Relaxed structures: amorphous As22Sb21Te57

A learned potential made each cell by melting and quenching, and DFT then relaxed it at 0 K.

A cell of the glass, with its volume free (As21Sb21Te56), relaxed in r2SCAN+rVV10:
98
Lattice="14.8925 0 0 0 14.8925 0 0 0 14.8925" pbc="T T T"
Sb 10.858 0.8 0.034
Te 2.807 3.538 0.073
Te 10.431 8.248 0.445
Sb 8.472 6.221 0.475
Te 14.87 7.475 0.468
Sb 1.475 12.189 0.651
Te 0.323 0.187 0.944
Te 10.556 3.502 0.968
Te 3.418 9.823 0.981
As 3.959 0.347 1.397
Sb 8.732 10.27 1.746
Te 14.515 3.439 1.792
Te 6.66 12.658 1.782
As 13.417 5.949 2.048
As 7.627 1.528 2.264
Te 6.179 3.748 2.321
Te 3.457 6.106 2.463
Sb 1.631 8.303 2.732
Te 14.475 11.34 2.688
Te 11.668 0.086 2.937
Te 2.773 13.388 2.851
As 5.809 14.851 3.038
Te 6.704 8.494 3.138
Sb 12.041 2.885 3.259
Sb 4.974 10.87 3.327
Sb 1.749 4.324 4.03
As 11.796 8.713 4.048
Te 10.312 10.934 4.115
Sb 14.515 13.808 4.113
Te 3.202 1.854 4.253
Te 10.104 6.719 4.252
Te 14.433 6.577 4.425
Te 9.124 14.73 4.865
Sb 6.033 3.618 5.145
As 5.218 6.296 5.335
Te 8.863 3.639 5.516
Sb 8.191 8.921 5.72
Te 2.802 9.277 5.683
Te 0.484 2.019 5.96
Te 12.635 12.724 5.998
As 0.531 10.737 6.086
Te 6.511 11.279 6.304
Te 1.612 13.115 6.323
Te 12.581 2.539 6.63
Te 3.15 5.173 6.65
Sb 12.129 5.718 6.577
Te 12.431 8.745 6.667
Te 6.974 0.066 6.838
Sb 8.9 12.727 6.918
Te 6.766 6.984 7.324
Sb 1.306 7.322 7.366
Sb 8.45 2.23 7.988
Sb 14.164 14.033 7.983
Te 10.142 9.653 8.135
Te 3.228 0.779 8.447
As 1.514 2.8 8.488
Te 10.01 5.402 8.516
As 0.619 10.096 8.504
As 4.276 9.22 8.733
Te 11.199 0.088 8.893
Te 6.153 3.644 8.922
Te 13.959 5.595 8.911
As 2.738 11.149 9.112
Sb 12.33 2.977 9.441
As 2.967 7.273 9.521
Te 13.897 11.778 9.692
Te 14.743 1.646 10.204
Sb 11.443 7.143 10.282
Te 8.62 11.428 10.271
Te 5.971 12.063 10.743
As 4.416 1.267 10.774
Te 7.637 0.252 10.873
As 2.928 3.26 10.964
As 5.011 9.634 11.095
Sb 7.96 3.082 11.236
Te 8.685 7.555 11.328
As 10.199 14.48 11.291
Te 1.527 8.35 11.45
As 2.761 10.632 11.551
Te 4.486 5.168 11.901
Te 10.81 1.981 12.249
Te 0.496 5.032 12.329
Te 12.524 9.743 12.254
Te 2.817 14.649 12.298
Te 13.441 13.887 12.431
Te 11.838 5.487 12.629
As 9.221 5.459 12.847
Sb 9.563 9.951 12.845
As 1.449 2.567 12.86
Te 6.09 3.159 13.45
As 2.51 5.882 13.809
As 13.526 1.025 14.076
Te 6.773 10.119 14.099
Te 6.164 7.436 14.196
Sb 12.824 11.709 14.208
Te 4.531 13.55 14.218
Te 7.645 0.834 14.618
Te 10.095 12.431 14.65

A cell of the glass, with its volume free (As23Sb21Te58), relaxed in r2SCAN+rVV10:
102
Lattice="15.0356 0 0 0 15.0356 0 0 0 15.0356" pbc="T T T"
Sb 9.804 11.354 0.053
Te 13.789 13.985 0.588
As 9.134 2.975 0.769
As 14.146 1.53 1.127
As 9.698 7.227 1.052
Te 12.112 10.22 1.148
Te 11.948 4.732 1.228
Sb 6.072 11.849 1.167
As 1.894 12.789 1.176
Te 14.694 5.197 1.32
As 6.535 5.647 1.355
As 6.779 3.185 1.533
Te 9.333 0.572 1.829
Te 14.889 8.058 1.933
Te 5.381 14.479 1.973
Te 3.071 3.959 2.52
As 10.981 8.516 2.723
Te 1.105 1.096 2.833
Te 8.847 12.064 2.77
As 4.618 6.076 2.893
As 8.305 6.367 2.938
Sb 2.573 9.001 3.009
Te 0.529 10.903 2.968
As 7.183 8.556 3.273
Te 12.366 1.111 3.466
Sb 3.214 13.451 3.499
As 9.243 9.782 3.997
Sb 11.59 3.862 4.069
Te 4.565 11.072 4.131
Te 8.725 2.091 4.179
Te 14.237 4.727 4.812
As 14.546 1.208 4.961
Sb 14.149 7.637 5.032
As 2.652 4.149 5.142
Te 5.945 1.714 5.218
Te 12.438 10.657 5.237
Te 5.112 5.149 5.361
As 14.227 13.802 5.352
Te 1.907 7.644 5.492
Te 6.387 8.268 5.821
Sb 6.431 14.028 5.951
Te 3.125 1.7 6.097
Te 10.589 12.82 6.072
As 1.855 10.955 6.404
Te 8.264 4.056 6.7
Te 11.586 1.88 6.919
Te 1.327 13.457 6.88
Te 10.593 5.554 7.016
Te 7.998 10.093 7.286
As 8.647 14.562 7.352
Sb 12.626 14.296 7.49
Sb 11.793 9.862 7.83
Te 13.445 7.515 7.892
Sb 4.147 11.173 7.919
Sb 13.645 3.824 7.965
Te 4.566 14.159 8.094
Te 1.224 5.319 8.496
Te 15.016 1.399 8.641
Te 4.103 8.021 8.632
Sb 9.01 1.962 8.689
Sb 1.009 9.571 8.696
Sb 2.672 2.968 8.817
Te 5.219 4.346 8.965
Te 13.835 11.465 9.12
Sb 7.397 8.174 9.386
Sb 8.675 12.773 9.362
Te 6.45 2.134 10.112
Sb 9.992 5.011 10.103
As 6.097 12.332 10.1
Te 2.624 11.265 10.366
Te 10.067 7.814 10.56
Te 12.745 4.58 10.732
Te 2.324 14.55 10.815
Te 9.533 14.803 11.059
As 3.18 1.882 11.346
Te 1.11 7.452 11.357
Sb 4.01 8.575 11.392
Te 6.749 10.05 11.444
Sb 14.492 0.59 11.503
Sb 13.278 9.335 11.721
Sb 12.474 12.985 11.759
Te 10.719 10.729 12.014
Te 0.935 2.949 12.246
As 4.969 4.421 12.233
Te 5.273 13.69 12.24
Te 6.259 6.671 12.251
Te 12.189 2.236 12.359
Te 9.292 4.993 12.999
Te 14.446 11.472 13.227
As 8.68 2.53 13.383
Te 12.583 7.261 13.619
As 14.944 6.057 13.652
Te 6.05 2.57 14.007
As 0.981 8.234 14.016
Te 7.417 13.344 13.985
Te 11.547 14.575 14.003
As 0.541 0.753 14.113
Te 3.17 4.864 14.248
Te 3.425 7.581 14.798
Te 3.004 0.123 14.864
Te 8.143 9.064 14.895
Te 3.446 11.119 14.951

A cell of the glass, with its volume free (As21Sb21Te56), relaxed in r2SCAN+rVV10:
98
Lattice="14.7552 0 0 0 14.7552 0 0 0 14.7552" pbc="T T T"
Sb 12.591 2.585 0.317
As 7.761 4.281 0.345
As 1.74 9.017 0.335
Te 3.887 2.916 0.369
Te 7.995 11.434 0.385
Te 11.061 9.293 0.604
Te 7.618 7.482 0.923
Te 14.75 10.977 0.864
Te 9.61 0.374 1.389
Te 3.503 13.56 1.428
As 6.386 9.724 1.664
Te 10.998 4.691 1.897
Te 12.727 13.743 1.863
Te 7.063 0.715 2.443
As 6.688 3.459 2.474
Te 13.638 7.913 2.498
Te 1.945 5.361 2.641
As 2.956 9.106 2.573
Te 14.652 2.334 2.681
Te 10.441 12.619 3.185
Te 5.694 6.184 3.536
As 12.391 5.997 3.848
As 1.373 7.603 3.803
Te 1.93 11.214 3.781
Te 9.578 7.718 3.945
As 13.304 0.469 3.964
Te 4.226 1.68 3.981
Sb 10.996 1.943 4.039
Te 7.613 10.155 4.021
As 8.453 3.63 4.287
Te 6.02 12.518 4.335
Te 12.319 10.864 4.534
Sb 14.366 4.348 4.712
Sb 1.785 0.449 4.919
Sb 3.78 4.612 5.125
As 4.84 8.759 5.298
Sb 7.774 6.017 5.496
Te 9.695 14.638 5.607
Sb 3.954 11.334 5.808
As 7.059 2.285 5.89
As 4.193 0.041 6.11
Te 12.034 3.351 6.246
Sb 11.112 8.807 6.314
Te 2.917 7.208 6.36
Te 13.892 7.187 6.489
Sb 0.043 10.407 6.6
Te 1.445 2.688 6.764
Te 14.741 13.428 7.067
Te 9.141 10.843 7.225
Sb 11.717 12.545 7.24
Te 5.754 4.13 7.273
Te 8.984 1.787 7.639
Te 6.063 8.642 7.699
Te 3.432 1.336 8.342
Te 10.119 6.68 8.399
Te 2.2 10.132 8.446
Sb 0.717 5.923 8.526
Te 12.856 10.24 8.646
Te 7.056 14.213 8.668
As 4.713 6.686 8.932
Sb 8.712 8.94 9.429
Te 11.037 14.291 9.544
Te 5.075 12.282 9.583
Sb 1.544 13.798 9.6
Te 8.152 4.254 10
Te 13.4 4.759 10.026
As 1.139 8.268 9.953
As 8.918 12.855 10.12
Te 0.116 1.46 10.221
Sb 12.049 7.27 10.623
As 3.448 7.979 10.78
Te 3.352 4.112 10.911
Te 6.687 6.444 10.886
Te 10.661 10.181 11.172
Te 6.879 2.184 11.291
Te 6.494 10.744 11.35
Te 14.557 12.147 11.429
Te 3.509 14.667 12.017
Sb 12.922 14.45 12.123
As 2.656 6.215 12.333
As 8.656 13.935 12.368
Sb 1.787 2.212 12.54
Te 10.948 2.533 12.554
Te 10.274 6.211 12.677
Te 14.179 8.098 12.814
As 6.625 12.634 13.228
Sb 9.04 8.796 13.388
Te 3.381 10.266 13.484
As 12.923 10.301 13.648
Te 10.752 12.951 13.612
Sb 8.477 1.936 13.73
As 5.655 4.295 13.669
Sb 1.847 12.774 13.799
Te 14.368 4.431 13.948
Te 4.624 6.716 14.117
Te 14.679 0.368 14.455
Sb 5.198 0.404 14.683
Sb 12.545 6.553 14.72

A cell of the glass, with its volume free (As23Sb21Te58), relaxed in r2SCAN+rVV10:
102
Lattice="15.1465 0 0 0 15.1465 0 0 0 15.1465" pbc="T T T"
As 6.818 14.881 0.291
Sb 9.674 8.673 0.395
Te 0.987 13.436 0.421
As 7.475 2.088 0.791
Sb 4.922 3.043 0.754
Te 11.129 3.573 0.813
Te 11.982 10.402 1.075
Te 12.855 14.608 1.105
As 12.802 5.589 1.215
Te 4.994 6.465 1.473
Te 7.387 10.153 1.515
Sb 8.861 4.859 2.002
Te 3.798 14.475 2.032
Sb 10.479 0.589 2.079
Te 1.851 3.478 2.117
Te 0.641 11.286 2.075
As 3.997 8.858 2.186
Te 1.507 7.879 2.261
As 6.376 14.17 2.64
As 2.862 5.73 2.811
Te 10.242 7.206 2.806
As 4.64 2.408 3.358
Te 14.232 4.762 3.381
Te 9.8 13.481 3.72
Te 7.093 1.33 3.771
Te 0.359 0.215 3.999
Te 2.605 11.589 4.11
Sb 13.878 13.076 4.339
Te 11.194 2.165 4.379
As 5.698 4.473 4.379
As 7.067 7.821 4.371
Te 14.075 9.071 4.574
Te 7.845 10.317 4.949
As 3.645 5.63 5.203
Te 4.534 8.083 5.216
Te 12.354 5.626 5.355
Sb 10.136 0.072 5.949
Te 0.88 3.789 5.987
As 12.306 10.526 5.955
As 0.753 12.091 5.971
As 1.874 14.294 6.072
Sb 13.845 1.619 6.272
As 10.742 8.601 6.293
Te 8.024 6.533 6.436
Te 0.582 7.958 6.435
As 6.256 3.282 6.549
Te 4.391 1.392 6.616
As 5.11 11.714 6.725
Te 12.629 14.07 6.789
As 9.056 10.126 7.271
Te 7.1 13.369 7.273
Sb 14.27 5.656 7.391
Te 0.696 0.366 8.171
Te 11.801 2.717 8.15
Te 5.017 4.948 8.176
Te 13.69 10.805 8.159
Sb 2.531 2.861 8.287
Te 11.572 7.367 8.416
As 7.753 8.346 8.351
Te 3.327 12.714 8.369
Te 5.482 9.686 8.466
Sb 5.549 14.924 9.063
Te 7.835 1.659 9.274
Te 1.562 9.861 9.621
Te 10.184 13.391 9.65
Te 2.094 6 9.696
Sb 12.707 0.863 10.093
Te 8.743 5.529 10.533
Sb 12.185 11.49 10.501
Sb 6.35 3.827 10.552
Sb 0.008 7.728 10.636
Te 10.653 9.138 10.648
Sb 8.133 11.307 10.688
Te 14.815 2.694 11.014
As 4.636 7.874 11.041
Te 3.86 2.029 11.057
Te 6.205 13.328 11.565
As 3.004 9.633 11.853
Sb 2.433 4.331 12.021
Sb 8.684 15.014 11.988
Sb 1.449 15.058 11.99
Te 11.124 1.682 12.334
Te 6.858 8.853 12.299
Te 13.428 5.002 12.364
Te 13.992 13.95 12.509
Te 4.728 5.889 12.796
As 1.349 8.11 12.928
Te 9.868 11.014 12.943
Sb 9.491 4.504 13.016
Te 7.404 2.374 13.213
Te 14.756 10.064 13.36
Te 2.745 12.916 13.427
Te 11.742 7.148 13.724
Sb 13.447 1.13 14.007
Sb 6.143 10.896 14.243
Te 1.594 1.599 14.34
Te 9.078 13.796 14.692
Te 7.838 6.091 14.801
As 4.049 0.649 14.866
Te 14.759 4.59 14.868
Te 3.609 9.881 14.887
As 13.508 8.568 15.135

A cell of the glass, with its volume free (As21Sb21Te56), relaxed in r2SCAN+rVV10:
98
Lattice="14.8986 0 0 0 14.8986 0 0 0 14.8986" pbc="T T T"
Te 10.357 7.364 0.022
Te 2.074 9.661 0.034
Te 13.956 11.433 0.156
Sb 6.072 14.619 0.169
Te 13.986 6.646 0.28
As 2.123 5.048 0.822
Te 12.184 0.004 1.233
Sb 14.605 3.916 1.173
As 11.444 3.717 1.272
Te 0.41 0.407 1.557
As 8.983 3.423 1.64
Te 8.485 10.104 1.773
As 8.974 0.947 2.036
Te 3.736 12.622 1.968
Te 3.822 3.53 2.092
Te 3.119 0.449 2.303
As 2.912 6.792 2.381
As 1.234 8.641 2.373
Te 5.823 9.887 2.512
As 12.088 9.627 2.607
As 13.471 7.493 2.746
Te 9.335 12.553 2.829
Te 11.495 5.562 3.205
Te 6.388 5.675 3.265
Te 6.685 1.208 3.398
As 13.776 11.243 3.588
Sb 12.211 13.5 3.937
Te 14.102 4.281 3.958
Sb 6.361 13.29 4.232
Te 2.779 9.553 4.321
Sb 2.11 12.397 4.285
Te 2.133 3.264 4.451
Sb 8.284 7.505 4.544
Te 2.43 6.1 4.933
Te 10.549 1.379 5.048
Te 11.31 8.707 5.008
Te 14.53 14.85 4.993
As 5.281 5.871 5.578
Te 6.415 9.415 5.582
Sb 9.291 11.296 5.898
Te 4.147 13.176 6.038
Sb 9.503 3.753 6.196
Sb 13.396 10.558 6.223
Te 5.43 3.358 6.27
Sb 13.037 1.944 6.439
Te 7.791 13.558 6.683
Te 11.613 12.659 6.947
As 8.019 6.453 7.055
Te 11.965 4.796 7.168
Te 0.847 11.953 7.412
Te 2.042 1.036 7.537
Te 0.856 3.536 7.454
Te 0.072 7.549 7.604
Sb 2.159 9.489 7.824
Sb 10.462 7.173 7.959
As 7.08 8.541 8.118
Te 9.216 10.049 8.541
Te 8.803 2.361 8.562
Te 4.188 6.718 8.586
Te 5.438 0.473 8.879
Sb 4.709 3.899 8.938
Te 12.665 0.629 8.978
Sb 12.944 8.816 9.096
Te 5.215 11.113 9.214
As 3.087 1.225 9.937
Te 7.404 4.233 9.995
Sb 12.547 3.009 10.476
As 2.033 9.392 10.598
Te 9.972 6.365 10.651
Te 1.909 13.814 10.668
Te 0.536 3.265 10.769
As 5.367 7.057 10.866
Te 14.661 10.671 10.851
Sb 5.447 13.434 10.932
Te 8.3 13.371 11.043
Te 12.724 6.777 11.091
Te 1.246 6.964 11.231
Sb 4.902 9.631 11.616
Te 11.249 10.86 11.858
Te 7.839 9.329 11.959
Te 11.953 13.661 12.241
Sb 8.49 1.318 12.47
Sb 3.516 5.987 12.543
Te 5.639 1.52 12.905
Te 11.975 1.838 13.014
Sb 13.351 9.429 13.127
As 8.285 11.702 13.206
Te 1.442 2.58 13.336
Te 2.386 13.541 13.38
As 0.332 0.248 13.795
Te 6.73 5.198 13.896
As 11.043 4.954 14.008
Te 5.775 11.965 13.953
As 8.857 3.68 14.102
Sb 7.617 7.832 14.508
Te 4.249 7.975 14.566
As 11.643 12.794 14.713
As 8.705 14.676 14.695

A cell of the glass, with its volume free (As23Sb21Te58), relaxed in r2SCAN+rVV10:
102
Lattice="15.0815 0 0 0 15.0815 0 0 0 15.0815" pbc="T T T"
Sb 12.335 1.116 0.107
As 10.608 14.205 0.272
Te 14.318 10.531 0.404
Sb 2.128 10.642 0.463
Sb 1.317 1.148 0.633
Te 2.894 5.007 0.587
Te 6.787 13.439 1.023
Te 8.58 0.56 1.226
Te 10.646 3.434 1.179
Te 11.764 6.978 1.56
As 0.013 7.221 1.793
Te 2.769 14 1.816
As 6.533 3.622 1.916
Sb 5.171 5.986 2.002
As 7.533 9.504 2.041
Sb 14.511 13.281 1.955
Te 2.961 2.931 2.417
Te 8.679 4.986 2.518
Te 11.588 13.051 2.474
Te 14.512 1.109 2.745
Te 14.273 4.847 2.659
As 8.302 11.782 2.726
As 13.353 8.686 2.812
Te 2.196 8.159 2.951
Sb 11.182 0.432 4.013
Te 10.194 9.727 3.964
As 5.666 0.304 4.084
Te 5.849 9.429 4.09
As 3.164 0.106 4.166
As 5.755 2.83 4.208
Sb 0.982 3.708 4.496
As 6.672 11.917 4.634
Te 0.814 12.03 4.928
As 8.949 14.23 4.917
Te 12.393 7.189 5.022
Te 1.315 9.318 5.32
As 7.982 2.868 5.392
Te 11.819 11.519 5.363
Te 2.364 5.948 5.588
Te 8.382 7.226 5.685
Te 11.343 3.381 5.751
As 3.013 13.272 5.843
Te 5.901 5.872 5.897
Te 13.058 14.641 5.922
As 8.287 10.96 6.274
Sb 13.747 4.862 6.386
As 5.831 0.015 6.547
As 8.193 0.748 6.651
As 9.893 12.796 6.709
Sb 13.152 8.857 7.179
Te 1.718 15.05 7.308
Te 4.708 2.27 7.431
As 6.899 3.901 7.37
Te 4.635 10.057 7.52
Te 9.741 5.763 7.749
Sb 11.796 1.31 7.842
Te 2.414 4.714 8.119
Te 14.352 2.476 8.179
Te 10.703 9.78 8.502
Te 0.898 11.222 8.626
Te 6.941 11.352 8.563
Te 13.769 6.57 8.701
Sb 8.405 8.108 8.716
Sb 4.957 7.651 9.103
As 13.416 11.88 9.225
Te 2.131 7.238 9.441
Sb 1.463 14.139 10.01
Te 13.433 14.401 10.01
Te 11.111 3.783 10.056
Te 4.504 13.71 10.153
Te 7.67 1.618 10.283
As 13.732 3.832 10.353
Te 9.503 12.788 10.534
Sb 4.821 1.734 10.721
Sb 7.574 4.614 10.816
Te 1.709 9.974 11.05
Te 1.666 1.784 11.053
As 14.325 8.977 11.157
Te 5.564 9.271 11.326
Te 4.85 4.666 11.363
Sb 10.797 10.352 11.604
As 13.381 11.232 11.608
Te 8.021 7.958 11.658
As 14.245 1.889 11.91
Te 0.745 5.55 12.356
Te 11.48 7.119 12.351
Te 11.049 1.081 12.613
Sb 4.896 13.296 12.931
Te 8.135 13.208 12.95
Sb 8.076 1.06 13.194
Sb 11.01 4.038 13.178
Te 8.222 4.313 13.533
Te 4.952 0.99 13.605
Sb 14.553 7.861 13.618
Te 2.07 12.764 13.599
Te 14.488 3.598 13.943
Te 2.314 8.356 13.857
Te 14.291 14.252 14.33
Sb 9.979 7.951 14.599
Te 10.627 10.666 14.565
Te 6.17 7.067 14.658
Te 5.874 9.799 15.069
